Relaxed point defects in AlGa4N5 (I-4m2)

Each is one defect in a periodic cell, named by the atoms that it adds and removes. Nearby atoms may have rearranged, and its site needn't be the most stable one. Unless it was free, the lattice is the bulk crystal's, which may come from another functional.

One interstitial N atom (Al9Ga36N46, charge +1, atomic moments summing to 1.5 μB), loosely relaxed in r2SCAN+rVV10:
91
Lattice="9.474 0 0 0 9.474 0 4.737 4.737 11.1456" pbc="T T T"
N 3.15 1.58 1.016
N 6.302 1.58 1.011
N 9.473 1.581 1.013
N 3.15 4.738 1.026
N 6.256 4.701 0.955
N 9.518 4.7 0.957
N 3.15 7.895 1.025
N 6.257 7.935 0.955
N 9.518 7.934 0.957
Ga 7.886 4.524 1.928
Ga 7.887 8.11 1.929
Ga 7.887 1.581 2.148
Ga 1.578 1.581 2.16
Ga 4.724 1.58 2.158
Ga 1.573 4.725 2.161
Ga 4.727 4.725 2.161
Ga 1.574 7.907 2.162
Ga 4.728 7.908 2.16
N 7.885 6.318 2.649
N 1.575 3.159 3.295
N 4.73 3.158 3.293
N 7.89 3.173 3.285
N 1.561 6.316 3.302
N 4.744 6.317 3.3
N 1.576 9.476 3.293
N 4.731 9.476 3.292
N 7.889 9.462 3.284
N 7.888 6.307 3.942
Ga 3.153 3.149 4.426
Ga 6.299 3.154 4.422
Ga 9.48 3.156 4.423
Ga 3.153 6.312 4.432
Ga 3.154 9.474 4.425
Ga 6.299 9.47 4.422
Ga 9.48 9.47 4.42
Ga 6.092 6.312 4.657
Ga 9.684 6.312 4.657
N 6.308 11.049 5.543
N 9.463 11.049 5.542
N 3.149 4.729 5.558
N 6.266 4.681 5.616
N 9.506 4.683 5.618
N 3.151 7.895 5.558
N 6.267 7.943 5.615
N 9.505 7.943 5.616
N 3.149 11.049 5.555
Ga 4.692 4.701 6.737
Ga 7.885 4.712 6.69
Ga 11.081 4.702 6.738
Ga 4.693 7.926 6.737
Ga 7.886 7.911 6.69
Ga 11.081 7.925 6.736
Ga 4.727 11.05 6.685
Ga 7.886 11.048 6.673
Ga 11.043 11.05 6.684
N 4.722 6.313 7.813
N 7.886 6.311 7.768
N 11.053 6.314 7.814
N 4.718 9.494 7.842
N 7.887 9.481 7.807
N 11.056 9.494 7.841
N 4.717 12.606 7.843
N 7.885 12.615 7.807
N 11.054 12.606 7.841
Ga 6.326 6.315 8.91
Ga 9.448 6.315 8.908
Ga 12.626 6.317 8.945
Ga 6.318 9.481 8.942
Ga 9.456 9.48 8.941
Ga 6.317 12.625 8.943
Ga 9.456 12.624 8.941
Ga 12.623 9.493 8.975
Ga 12.622 12.614 8.975
N 6.326 4.749 10.053
N 9.444 4.749 10.051
N 12.624 4.743 10.085
N 6.327 7.883 10.052
N 9.444 7.882 10.051
N 12.623 7.891 10.086
N 6.319 11.053 10.084
N 9.452 11.052 10.082
N 12.623 11.054 10.128
Al 7.886 4.74 11.116
Al 4.76 4.769 11.076
Al 11.011 4.769 11.071
Al 4.761 7.866 11.074
Al 7.886 7.894 11.116
Al 11.011 7.865 11.073
Al 4.75 11.054 11.114
Al 7.886 11.053 11.128
Al 11.022 11.055 11.112

One interstitial N atom (Al9Ga36N46, charge +3), loosely relaxed in r2SCAN+rVV10:
91
Lattice="9.474 0 0 0 9.474 0 4.737 4.737 11.1456" pbc="T T T"
Al 3.159 3.142 0.002
Al 3.16 6.293 0.003
Al 3.158 9.454 0.009
N 6.281 1.578 1.018
N 9.504 1.578 1.018
N 3.158 4.717 1.048
N 6.315 4.719 1.046
N 9.476 4.719 1.045
N 6.282 7.859 1.019
N 9.507 7.858 1.018
N 3.158 1.557 1.056
N 3.158 7.877 1.058
Ga 7.893 1.916 1.908
Ga 7.895 7.526 1.907
Ga 1.597 1.584 2.196
Ga 4.717 1.583 2.199
Ga 1.59 4.72 2.186
Ga 4.725 4.719 2.188
Ga 7.896 4.723 2.181
Ga 1.598 7.851 2.197
Ga 4.717 7.853 2.2
N 7.89 9.455 2.778
N 1.58 3.142 3.323
N 4.731 3.142 3.324
N 7.894 3.138 3.329
N 1.581 6.294 3.326
N 4.732 6.294 3.324
N 7.895 6.305 3.33
N 1.575 9.455 3.323
N 4.744 9.455 3.325
N 7.9 9.467 3.935
Ga 6.288 3.158 4.45
Ga 6.289 6.281 4.449
Ga 3.156 3.148 4.458
Ga 9.5 3.157 4.451
Ga 3.158 6.285 4.459
Ga 9.499 6.278 4.453
Ga 3.159 9.453 4.462
Ga 5.953 9.453 4.757
Ga 9.844 9.45 4.758
N 3.156 4.717 5.584
N 6.319 4.719 5.575
N 9.472 4.717 5.577
N 6.3 7.838 5.62
N 9.489 7.836 5.622
N 3.156 7.875 5.587
N 3.158 11.033 5.586
N 6.299 11.072 5.618
N 9.492 11.069 5.619
Ga 4.734 4.72 6.708
Ga 7.895 4.718 6.705
Ga 11.055 4.719 6.71
Ga 7.894 7.861 6.747
Ga 7.895 11.05 6.742
Ga 4.691 7.842 6.78
Ga 11.099 7.841 6.781
Ga 4.693 11.075 6.776
Ga 11.099 11.073 6.776
N 7.894 6.286 7.833
N 4.735 9.459 7.838
N 7.896 9.456 7.814
N 11.056 9.458 7.839
N 7.895 12.624 7.832
N 4.732 6.276 7.86
N 11.054 6.276 7.86
N 4.733 12.638 7.858
N 11.055 12.635 7.858
Ga 6.326 6.288 8.968
Ga 9.462 6.288 8.969
Ga 12.63 6.286 8.987
Ga 6.33 9.458 8.952
Ga 9.461 9.458 8.952
Ga 12.632 9.457 8.974
Ga 6.326 12.624 8.966
Ga 9.463 12.623 8.967
Ga 12.631 12.625 8.985
N 6.323 4.719 10.112
N 9.467 4.718 10.111
N 12.631 4.718 10.13
N 6.335 7.88 10.084
N 9.456 7.88 10.084
N 12.631 7.878 10.114
N 6.337 11.034 10.085
N 9.456 11.033 10.085
N 12.633 11.035 10.116
Al 4.774 7.915 11.093
Al 11.015 7.915 11.094
Al 4.776 10.998 11.094
Al 11.016 10.997 11.095
Al 4.749 14.192 11.122
Al 11.038 14.192 11.122

One interstitial N atom (Al9Ga36N46, charge -1), loosely relaxed in r2SCAN+rVV10:
91
Lattice="9.474 0 0 0 9.474 0 4.737 4.737 11.1456" pbc="T T T"
Al 3.15 0.01 0.019
Al 9.469 3.143 0.009
Al 3.159 3.166 0.017
Al 0.016 6.291 0.015
Al 3.18 6.322 0.038
Al 6.359 6.325 0.05
Al 9.442 9.453 0.005
N 6.752 8.115 0.509
N 6.298 1.619 1.037
N 6.342 4.671 1.046
N 3.145 1.588 1.057
N 9.466 1.563 1.05
N 3.169 4.739 1.067
N 9.489 4.712 1.061
N 3.125 7.911 1.07
N 9.502 7.864 1.061
N 6.106 7.336 1.619
Ga 1.566 1.57 2.198
Ga 4.728 1.579 2.186
Ga 7.876 1.556 2.173
Ga 1.587 4.729 2.207
Ga 7.899 4.713 2.202
Ga 4.769 4.754 2.199
Ga 7.892 7.846 2.206
Ga 1.554 7.878 2.211
Ga 4.543 7.85 2.381
N 1.581 3.147 3.339
N 4.735 3.147 3.331
N 7.9 3.122 3.33
N 1.562 9.469 3.337
N 7.88 9.457 3.306
N 7.946 6.247 3.383
N 1.578 6.299 3.356
N 4.69 9.506 3.362
N 4.652 6.226 3.462
Ga 6.319 6.288 4.438
Ga 6.307 9.464 4.431
Ga 3.163 3.15 4.467
Ga 6.317 3.139 4.451
Ga 9.471 3.139 4.463
Ga 3.106 6.264 4.542
Ga 9.483 6.273 4.493
Ga 3.121 9.489 4.487
Ga 9.449 9.462 4.45
N 6.32 7.888 5.546
N 3.135 4.689 5.648
N 6.321 4.706 5.593
N 9.484 4.698 5.621
N 3.139 7.896 5.598
N 9.464 7.886 5.581
N 6.318 11.035 5.584
N 9.472 11.035 5.593
N 3.147 11.055 5.613
Ga 4.747 4.708 6.725
Ga 7.89 4.717 6.724
Ga 4.755 7.894 6.673
Ga 7.878 7.899 6.694
Ga 11.03 7.907 6.712
Ga 4.743 11.048 6.722
Ga 7.893 11.049 6.722
Ga 11.045 11.057 6.738
Ga 11.041 4.703 6.766
N 4.771 6.328 7.789
N 7.873 6.322 7.815
N 11.039 6.328 7.827
N 4.757 9.451 7.818
N 7.898 9.466 7.842
N 11.049 9.47 7.847
N 4.743 12.61 7.859
N 7.902 12.619 7.862
N 11.05 12.612 7.892
Ga 9.44 6.358 8.934
Ga 12.669 6.363 8.889
Ga 6.311 6.305 8.972
Ga 6.319 9.467 8.975
Ga 9.474 9.5 8.986
Ga 12.653 9.458 8.95
Ga 6.319 12.618 8.989
Ga 9.481 12.637 9.025
Ga 12.632 12.616 9.034
N 12.698 4.831 9.99
N 6.311 4.732 10.12
N 9.425 4.802 10.075
N 6.316 7.886 10.116
N 9.466 7.908 10.105
N 12.641 7.887 10.09
N 6.342 11.036 10.126
N 12.686 10.98 10.091
N 9.486 11.056 10.144
Al 11.074 4.93 10.978
Al 11.059 7.906 11.132

One interstitial N atom (Al9Ga36N46, charge -3), loosely relaxed in r2SCAN+rVV10:
91
Lattice="9.474 0 0 0 9.474 0 4.737 4.737 11.1456" pbc="T T T"
Al 3.156 6.315 0.015
Al 6.439 6.315 0.105
Al 9.341 6.318 0.103
N 3.159 1.578 1.036
N 6.316 1.579 1.025
N 9.478 1.578 1.026
N 6.139 4.56 1.029
N 9.648 4.564 1.028
N 3.159 4.734 1.042
N 3.157 7.897 1.042
N 6.141 8.072 1.03
N 9.649 8.069 1.028
N 7.89 6.315 1.125
Ga 7.893 4.817 2.131
Ga 7.897 7.813 2.133
Ga 1.571 1.579 2.177
Ga 4.749 1.579 2.176
Ga 7.897 1.579 2.16
Ga 1.601 4.711 2.191
Ga 4.715 4.714 2.193
Ga 1.6 7.921 2.192
Ga 4.714 7.924 2.193
N 4.718 3.135 3.349
N 7.897 3.166 3.298
N 1.583 6.316 3.333
N 4.735 6.318 3.334
N 7.898 9.468 3.298
N 1.602 3.134 3.351
N 1.603 9.497 3.351
N 4.719 9.5 3.351
N 7.896 6.32 3.605
Ga 6.327 3.155 4.424
Ga 9.466 3.154 4.425
Ga 3.158 6.314 4.441
Ga 6.328 9.471 4.425
Ga 9.467 9.469 4.425
Ga 3.16 3.138 4.474
Ga 6.302 6.314 4.505
Ga 9.49 6.312 4.505
Ga 3.161 9.489 4.474
N 3.158 4.734 5.58
N 6.292 4.7 5.592
N 9.498 4.7 5.594
N 3.159 7.892 5.581
N 6.294 7.926 5.594
N 9.498 7.925 5.595
N 9.468 11.049 5.57
N 3.156 11.051 5.621
N 6.321 11.05 5.569
Ga 4.738 4.728 6.701
Ga 7.894 4.71 6.676
Ga 11.053 4.728 6.702
Ga 4.739 7.902 6.701
Ga 7.895 7.915 6.678
Ga 11.054 7.902 6.702
Ga 4.752 11.051 6.718
Ga 7.894 11.05 6.704
Ga 11.035 11.05 6.719
N 4.735 6.314 7.811
N 7.896 6.311 7.76
N 11.059 6.315 7.81
N 4.759 9.457 7.811
N 7.893 9.479 7.837
N 11.026 9.457 7.814
N 4.758 12.646 7.811
N 7.892 12.62 7.836
N 11.026 12.645 7.812
Ga 6.34 6.314 8.91
Ga 9.453 6.314 8.907
Ga 12.63 9.467 8.912
Ga 12.629 12.639 8.913
Ga 12.634 6.316 8.951
Ga 6.307 9.491 8.987
Ga 9.476 9.49 8.987
Ga 6.306 12.613 8.985
Ga 9.476 12.613 8.985
N 12.636 11.052 9.852
N 9.449 4.765 10.048
N 6.34 7.865 10.05
N 9.449 7.863 10.049
N 12.632 4.745 10.078
N 6.34 4.765 10.051
N 12.632 7.888 10.079
N 6.293 11.053 10.131
N 9.495 11.052 10.132
Al 4.766 4.767 11.119
Al 11.022 4.768 11.118
Al 4.767 7.864 11.119
Al 7.894 7.9 11.136
Al 11.022 7.863 11.118
Al 7.896 14.205 11.136

One interstitial N atom (Al9Ga36N46, charge +2, atomic moments summing to 0.8 μB), loosely relaxed in r2SCAN+rVV10:
91
Lattice="9.474 0 0 0 9.474 0 4.737 4.737 11.1456" pbc="T T T"
N 3.15 1.577 1.019
N 6.303 1.573 1.015
N 9.468 1.584 1.015
N 3.137 4.736 1.026
N 6.242 4.696 0.957
N 9.485 4.724 0.989
N 3.165 7.892 1.026
N 6.289 7.906 0.988
N 9.531 7.934 0.957
Ga 7.847 4.471 1.911
Ga 7.926 8.163 1.912
Ga 1.579 1.583 2.158
Ga 4.72 1.573 2.159
Ga 7.885 1.58 2.15
Ga 1.571 4.725 2.168
Ga 4.705 4.707 2.158
Ga 1.595 7.92 2.157
Ga 4.732 7.903 2.169
N 7.884 6.319 2.708
N 4.72 3.15 3.296
N 1.566 3.161 3.293
N 7.874 3.171 3.291
N 1.558 6.326 3.296
N 4.74 6.302 3.298
N 1.578 9.479 3.292
N 4.733 9.468 3.294
N 7.897 9.463 3.29
N 7.888 6.311 3.921
Ga 3.143 3.148 4.427
Ga 6.282 3.135 4.426
Ga 9.474 3.159 4.414
Ga 3.148 6.312 4.429
Ga 3.154 9.477 4.424
Ga 6.299 9.471 4.416
Ga 9.491 9.494 4.423
Ga 6.014 6.273 4.694
Ga 9.76 6.357 4.694
N 6.307 11.037 5.544
N 9.462 11.066 5.543
N 3.14 4.734 5.556
N 6.26 4.667 5.62
N 9.477 4.717 5.584
N 3.158 7.893 5.554
N 6.298 7.912 5.584
N 9.513 7.963 5.62
N 3.147 11.05 5.551
Ga 4.676 4.689 6.747
Ga 7.875 4.719 6.701
Ga 11.074 4.712 6.735
Ga 4.698 7.916 6.731
Ga 7.898 7.909 6.704
Ga 11.098 7.94 6.749
Ga 4.723 11.043 6.679
Ga 7.884 11.051 6.672
Ga 11.044 11.058 6.679
N 4.726 6.31 7.808
N 7.889 6.314 7.779
N 11.052 6.32 7.81
N 4.73 9.484 7.826
N 7.888 9.484 7.803
N 11.059 9.506 7.839
N 4.719 12.598 7.838
N 7.887 12.621 7.802
N 11.048 12.618 7.828
Ga 6.323 6.321 8.918
Ga 9.454 6.312 8.917
Ga 12.627 6.315 8.944
Ga 6.321 9.482 8.937
Ga 9.458 9.482 8.936
Ga 6.319 12.625 8.939
Ga 9.455 12.624 8.937
Ga 12.632 9.486 8.962
Ga 12.623 12.618 8.964
N 6.337 4.748 10.05
N 9.438 7.885 10.049
N 9.457 4.739 10.059
N 12.63 4.739 10.084
N 6.318 7.893 10.058
N 12.621 7.892 10.084
N 6.321 11.052 10.08
N 9.456 11.054 10.079
N 12.625 11.052 10.11
Al 7.894 4.739 11.117
Al 4.772 4.777 11.066
Al 11.023 4.762 11.078
Al 4.753 7.87 11.078
Al 7.88 7.89 11.116
Al 11.002 7.854 11.064
Al 11.027 11.044 11.099
Al 4.748 11.06 11.099
Al 7.888 11.051 11.126

One interstitial N atom (Al9Ga36N46, charge -2, atomic moments summing to 0.8 μB), loosely relaxed in r2SCAN+rVV10:
91
Lattice="9.474 0 0 0 9.474 0 4.737 4.737 11.1456" pbc="T T T"
Al 3.155 6.315 0.019
Al 6.347 6.315 0.124
Al 9.439 6.317 0.127
N 3.159 1.577 1.041
N 6.311 1.578 1.033
N 9.483 1.578 1.034
N 6.142 4.569 1.041
N 9.646 4.571 1.043
N 3.158 4.731 1.043
N 3.158 7.9 1.042
N 6.142 8.062 1.039
N 9.647 8.062 1.041
N 7.892 6.314 1.059
Ga 7.893 4.743 2.076
Ga 7.895 7.885 2.074
Ga 1.577 1.579 2.187
Ga 4.744 1.578 2.185
Ga 7.897 1.578 2.162
Ga 1.615 4.703 2.208
Ga 4.701 4.704 2.208
Ga 1.615 7.93 2.206
Ga 4.702 7.93 2.205
N 7.897 3.158 3.298
N 1.59 6.318 3.325
N 4.726 6.318 3.325
N 7.898 9.469 3.296
N 1.602 3.133 3.358
N 4.717 3.133 3.356
N 7.896 6.312 3.431
N 1.604 9.498 3.357
N 4.718 9.498 3.356
Ga 6.327 3.153 4.426
Ga 9.466 3.152 4.428
Ga 6.314 6.314 4.447
Ga 9.476 6.313 4.448
Ga 6.327 9.473 4.426
Ga 9.466 9.472 4.427
Ga 3.161 3.137 4.483
Ga 3.158 6.314 4.451
Ga 3.162 9.491 4.483
N 3.158 4.735 5.585
N 6.305 4.721 5.571
N 9.482 4.721 5.573
N 3.159 7.894 5.585
N 6.306 7.907 5.571
N 9.483 7.905 5.573
N 6.32 11.05 5.573
N 9.471 11.049 5.574
N 3.158 11.051 5.625
Ga 4.743 4.733 6.698
Ga 7.892 4.716 6.678
Ga 11.046 4.732 6.698
Ga 4.745 7.899 6.7
Ga 7.893 7.909 6.68
Ga 11.047 7.899 6.699
Ga 7.895 11.05 6.704
Ga 4.751 11.052 6.72
Ga 11.039 11.051 6.721
N 4.737 6.315 7.815
N 7.895 6.312 7.768
N 11.056 6.315 7.813
N 4.75 9.462 7.825
N 7.893 9.476 7.833
N 11.038 9.461 7.825
N 4.75 12.642 7.822
N 7.892 12.624 7.832
N 11.038 12.642 7.824
Ga 6.339 6.315 8.915
Ga 9.453 6.314 8.912
Ga 12.632 9.468 8.948
Ga 12.632 12.64 8.946
Ga 12.633 6.318 8.952
Ga 6.311 9.485 8.983
Ga 9.474 9.485 8.983
Ga 6.311 12.619 8.981
Ga 9.474 12.618 8.98
N 12.628 11.055 9.96
N 12.632 4.748 10.094
N 6.339 4.762 10.056
N 9.449 4.762 10.053
N 6.339 7.868 10.058
N 9.449 7.867 10.056
N 12.632 7.887 10.096
N 6.303 11.053 10.129
N 9.481 11.052 10.129
Al 7.896 4.735 11.137
Al 4.773 4.772 11.121
Al 11.016 4.772 11.119
Al 4.773 7.86 11.123
Al 7.895 7.895 11.139
Al 11.016 7.859 11.121

One interstitial Ga atom (Al9Ga37N45, charge +3), loosely relaxed in r2SCAN+rVV10:
91
Lattice="9.474 0 0 0 9.474 0 4.737 4.737 11.1456" pbc="T T T"
N 3.157 1.587 1.012
N 6.319 1.574 1.047
N 9.472 1.575 1.047
N 3.157 4.73 1.013
N 6.32 4.74 1.046
N 9.473 4.739 1.046
N 3.157 7.896 1.028
N 6.278 7.896 0.996
N 9.51 7.895 0.998
Ga 7.893 7.894 1.926
Ga 1.599 1.605 2.145
Ga 4.716 1.606 2.143
Ga 7.896 1.611 2.148
Ga 1.6 4.709 2.144
Ga 4.717 4.71 2.142
Ga 7.896 4.698 2.146
Ga 1.595 7.897 2.157
Ga 4.719 7.897 2.155
N 1.58 3.158 3.311
N 4.737 3.159 3.31
N 7.895 3.157 3.325
N 1.619 6.306 3.271
N 4.697 6.306 3.271
N 7.895 6.344 3.339
N 7.896 9.446 3.343
N 1.62 9.486 3.274
N 4.698 9.486 3.273
Ga 3.158 3.157 4.44
Ga 6.306 3.155 4.437
Ga 9.484 3.157 4.436
Ga 6.133 6.135 4.443
Ga 9.655 6.133 4.441
Ga 3.157 6.301 4.442
Ga 7.894 7.893 4.438
Ga 3.159 9.486 4.444
Ga 6.134 9.65 4.448
Ga 9.655 9.654 4.443
N 6.343 7.895 5.542
N 9.444 7.894 5.542
N 3.158 4.735 5.572
N 6.306 4.695 5.61
N 9.483 4.695 5.609
N 3.157 7.893 5.553
N 3.158 11.054 5.572
N 6.306 11.093 5.612
N 9.484 11.094 5.61
Ga 4.711 4.715 6.737
Ga 7.895 4.722 6.727
Ga 11.078 4.715 6.735
Ga 4.695 7.894 6.733
Ga 11.091 7.894 6.732
Ga 4.711 11.072 6.736
Ga 7.896 11.065 6.726
Ga 11.078 11.072 6.735
Ga 7.896 7.894 6.949
N 4.741 6.317 7.82
N 11.049 6.317 7.819
N 4.741 9.471 7.821
N 11.049 9.47 7.82
N 7.893 12.63 7.838
N 7.895 6.278 7.871
N 7.896 9.509 7.872
N 4.727 12.63 7.856
N 11.06 12.63 7.855
Ga 6.296 6.303 8.987
Ga 9.495 6.304 8.987
Ga 12.632 6.318 8.966
Ga 6.296 9.483 8.988
Ga 9.495 9.484 8.988
Ga 12.632 9.469 8.967
Ga 6.315 12.63 8.969
Ga 9.472 12.629 8.968
Ga 12.63 12.631 8.988
N 6.318 4.734 10.101
N 9.471 4.734 10.099
N 12.632 4.745 10.107
N 6.307 7.893 10.097
N 9.483 7.894 10.098
N 12.632 7.894 10.101
N 12.632 11.044 10.108
N 6.318 11.054 10.102
N 9.471 11.054 10.102
Al 7.895 4.738 11.131
Al 4.749 4.755 11.116
Al 11.04 4.756 11.115
Al 4.734 7.893 11.137
Al 7.895 7.895 11.117
Al 11.056 7.894 11.137
Al 4.749 11.034 11.117
Al 11.041 11.034 11.117
Al 7.894 11.053 11.133

One interstitial Ga atom (Al9Ga37N45, charge +1), loosely relaxed in r2SCAN+rVV10:
91
Lattice="9.474 0 0 0 9.474 0 4.737 4.737 11.1456" pbc="T T T"
N 3.155 1.589 1.004
N 6.305 1.586 1.02
N 9.479 1.586 1.024
N 3.155 4.728 1.003
N 6.307 4.735 1.022
N 9.479 4.734 1.026
N 3.155 7.895 1.027
N 6.275 7.897 0.992
N 9.509 7.896 0.995
Ga 7.892 7.899 1.957
Ga 1.596 1.603 2.145
Ga 4.717 1.605 2.141
Ga 7.891 1.621 2.13
Ga 1.596 4.712 2.144
Ga 4.718 4.714 2.14
Ga 7.891 4.698 2.134
Ga 1.589 7.897 2.167
Ga 4.723 7.898 2.163
N 1.582 3.158 3.304
N 4.735 3.159 3.302
N 7.895 3.158 3.31
N 1.622 6.299 3.271
N 4.692 6.301 3.268
N 7.888 6.3 3.309
N 1.622 9.491 3.273
N 4.692 9.492 3.271
N 7.886 9.494 3.302
Ga 3.159 3.157 4.438
Ga 6.31 3.156 4.429
Ga 9.481 3.156 4.428
Ga 6.151 6.147 4.439
Ga 9.638 6.151 4.443
Ga 3.158 6.305 4.449
Ga 7.902 7.896 4.437
Ga 3.158 9.484 4.45
Ga 6.154 9.636 4.44
Ga 9.634 9.633 4.442
N 3.16 4.732 5.576
N 6.303 4.689 5.612
N 9.488 4.689 5.61
N 3.162 7.894 5.563
N 6.315 7.889 5.569
N 9.485 7.888 5.585
N 3.159 11.057 5.576
N 6.302 11.096 5.61
N 9.489 11.096 5.608
Ga 4.716 4.718 6.738
Ga 7.896 4.725 6.72
Ga 11.077 4.717 6.735
Ga 4.702 7.891 6.74
Ga 11.099 7.892 6.746
Ga 4.715 11.069 6.735
Ga 7.896 11.061 6.717
Ga 11.077 11.068 6.734
Ga 7.9 7.893 6.926
N 4.734 6.308 7.841
N 11.059 6.305 7.842
N 4.734 9.476 7.839
N 11.059 9.478 7.84
N 7.894 12.628 7.84
N 7.894 6.274 7.879
N 7.894 9.511 7.876
N 4.726 12.629 7.863
N 11.062 12.629 7.861
Ga 6.299 6.3 8.986
Ga 9.492 6.301 8.984
Ga 12.633 6.309 8.98
Ga 6.3 9.486 8.984
Ga 9.492 9.486 8.982
Ga 12.633 9.477 8.979
Ga 6.317 12.629 8.969
Ga 9.472 12.629 8.968
Ga 12.631 12.631 8.994
N 6.319 4.729 10.106
N 9.469 4.729 10.104
N 12.633 4.737 10.123
N 6.313 7.893 10.092
N 9.476 7.894 10.09
N 12.634 7.894 10.104
N 12.633 11.049 10.122
N 6.318 11.054 10.106
N 9.47 11.055 10.104
Al 7.894 4.735 11.135
Al 4.75 4.753 11.124
Al 11.039 4.753 11.12
Al 4.742 7.897 11.126
Al 7.895 7.896 11.112
Al 11.049 7.897 11.122
Al 4.749 11.041 11.124
Al 11.039 11.041 11.121
Al 7.894 11.055 11.134

One interstitial Ga atom (Al9Ga37N45, charge +2, atomic moments summing to 0.7 μB), relaxed in r2SCAN+rVV10:
91
Lattice="9.474 0 0 0 9.474 0 4.737 4.737 11.1456" pbc="T T T"
N 3.157 1.588 1.008
N 6.313 1.58 1.035
N 9.475 1.58 1.036
N 3.157 4.729 1.008
N 6.314 4.737 1.035
N 9.475 4.737 1.036
N 3.156 7.896 1.027
N 6.277 7.896 0.994
N 9.509 7.896 0.996
Ga 7.893 7.897 1.944
Ga 1.598 1.605 2.145
Ga 4.717 1.606 2.142
Ga 7.894 1.616 2.141
Ga 1.598 4.71 2.144
Ga 4.718 4.712 2.141
Ga 7.894 4.699 2.141
Ga 1.592 7.897 2.161
Ga 4.721 7.897 2.159
N 1.582 3.158 3.308
N 4.736 3.159 3.307
N 7.895 3.158 3.319
N 1.621 6.302 3.27
N 4.694 6.303 3.269
N 7.891 6.323 3.325
N 1.622 9.489 3.273
N 4.694 9.489 3.271
N 7.891 9.468 3.324
Ga 3.159 3.157 4.44
Ga 6.307 3.156 4.434
Ga 9.483 3.157 4.432
Ga 6.142 6.141 4.441
Ga 9.647 6.142 4.442
Ga 3.157 6.303 4.445
Ga 7.896 7.895 4.439
Ga 3.158 9.485 4.447
Ga 6.143 9.645 4.442
Ga 9.646 9.645 4.442
N 3.159 4.733 5.574
N 6.304 4.691 5.612
N 9.485 4.691 5.611
N 3.159 7.893 5.557
N 6.327 7.891 5.556
N 9.464 7.891 5.561
N 3.159 11.056 5.574
N 6.304 11.094 5.612
N 9.486 11.095 5.61
Ga 4.713 4.717 6.738
Ga 7.895 4.723 6.724
Ga 11.078 4.717 6.735
Ga 4.699 7.893 6.734
Ga 11.092 7.893 6.735
Ga 4.713 11.07 6.736
Ga 7.896 11.062 6.723
Ga 11.078 11.07 6.734
Ga 7.897 7.892 6.938
N 4.737 6.314 7.83
N 11.054 6.313 7.829
N 4.737 9.473 7.829
N 11.053 9.473 7.828
N 7.894 12.629 7.84
N 7.895 6.275 7.876
N 7.895 9.509 7.875
N 4.726 12.629 7.859
N 11.061 12.63 7.858
Ga 6.297 6.301 8.986
Ga 9.494 6.302 8.986
Ga 12.632 6.314 8.972
Ga 6.298 9.485 8.986
Ga 9.494 9.485 8.985
Ga 12.632 9.472 8.971
Ga 6.316 12.63 8.969
Ga 9.472 12.63 8.968
Ga 12.631 12.631 8.99
N 6.318 4.732 10.104
N 9.471 4.732 10.102
N 12.632 4.741 10.114
N 6.31 7.893 10.095
N 9.481 7.894 10.094
N 12.633 7.893 10.102
N 12.632 11.045 10.114
N 6.318 11.054 10.104
N 9.471 11.054 10.103
Al 7.895 4.737 11.133
Al 4.749 4.754 11.12
Al 11.04 4.754 11.118
Al 4.738 7.895 11.131
Al 7.895 7.896 11.114
Al 11.054 7.895 11.13
Al 4.748 11.037 11.121
Al 11.041 11.037 11.119
Al 7.895 11.054 11.133

One interstitial Al atom (Al10Ga36N45, charge +3), loosely relaxed in r2SCAN+rVV10:
91
Lattice="9.474 0 0 0 9.474 0 4.737 4.737 11.1456" pbc="T T T"
N 3.149 1.586 1.01
N 6.313 1.571 1.049
N 9.46 1.571 1.047
N 3.148 4.732 1.01
N 6.313 4.745 1.049
N 9.459 4.744 1.047
N 3.146 7.896 1.02
N 6.274 7.895 0.99
N 9.496 7.895 0.99
Ga 7.885 7.898 1.933
Ga 1.59 1.605 2.141
Ga 4.708 1.607 2.14
Ga 1.589 4.709 2.14
Ga 4.708 4.711 2.14
Ga 1.583 7.896 2.149
Ga 4.71 7.896 2.146
Ga 7.888 1.6 2.158
Ga 7.887 4.716 2.159
N 1.574 3.158 3.306
N 4.731 3.159 3.307
N 7.887 3.158 3.325
N 1.609 6.306 3.268
N 4.694 6.308 3.268
N 1.61 9.485 3.269
N 4.695 9.484 3.268
N 7.888 6.392 3.366
N 7.889 9.401 3.365
Ga 3.152 3.155 4.434
Ga 6.298 3.156 4.436
Ga 9.479 3.157 4.431
Ga 6.135 6.143 4.437
Ga 9.641 6.142 4.436
Ga 3.151 6.301 4.435
Al 7.886 7.897 4.435
Ga 3.153 9.485 4.434
Ga 6.137 9.645 4.437
Ga 9.641 9.645 4.436
N 3.152 7.894 5.543
N 6.378 7.894 5.501
N 9.393 7.894 5.501
N 3.149 4.734 5.564
N 6.298 4.699 5.602
N 9.475 4.698 5.6
N 3.149 11.051 5.563
N 6.299 11.088 5.602
N 9.475 11.089 5.599
Ga 4.702 4.715 6.728
Ga 7.887 4.722 6.72
Ga 11.068 4.716 6.727
Ga 4.707 7.893 6.71
Ga 11.068 7.894 6.707
Ga 4.702 11.07 6.726
Ga 7.888 11.062 6.719
Ga 11.068 11.069 6.725
Ga 7.887 7.893 6.929
N 4.736 6.319 7.806
N 11.035 6.321 7.806
N 4.735 9.467 7.807
N 11.035 9.466 7.806
N 4.72 12.628 7.845
N 7.885 12.629 7.829
N 11.05 12.628 7.843
N 7.885 6.282 7.863
N 7.884 9.503 7.863
Ga 12.623 6.325 8.949
Ga 6.286 6.305 8.981
Ga 9.484 6.306 8.98
Ga 6.285 9.48 8.981
Ga 9.484 9.48 8.98
Ga 12.622 9.464 8.951
Ga 6.307 12.629 8.961
Ga 9.464 12.629 8.961
Ga 12.621 12.63 8.975
N 6.306 4.733 10.093
N 9.461 4.734 10.093
N 12.621 4.747 10.091
N 6.294 7.893 10.096
N 9.474 7.894 10.097
N 12.62 7.895 10.093
N 12.621 11.042 10.094
N 6.306 11.053 10.094
N 9.462 11.052 10.093
Al 7.884 4.74 11.124
Al 4.734 4.756 11.108
Al 11.032 4.756 11.107
Al 7.884 7.896 11.115
Al 11.051 7.895 11.139
Al 14.191 7.894 11.137
Al 4.735 11.034 11.109
Al 11.033 11.033 11.108
Al 7.884 11.052 11.124
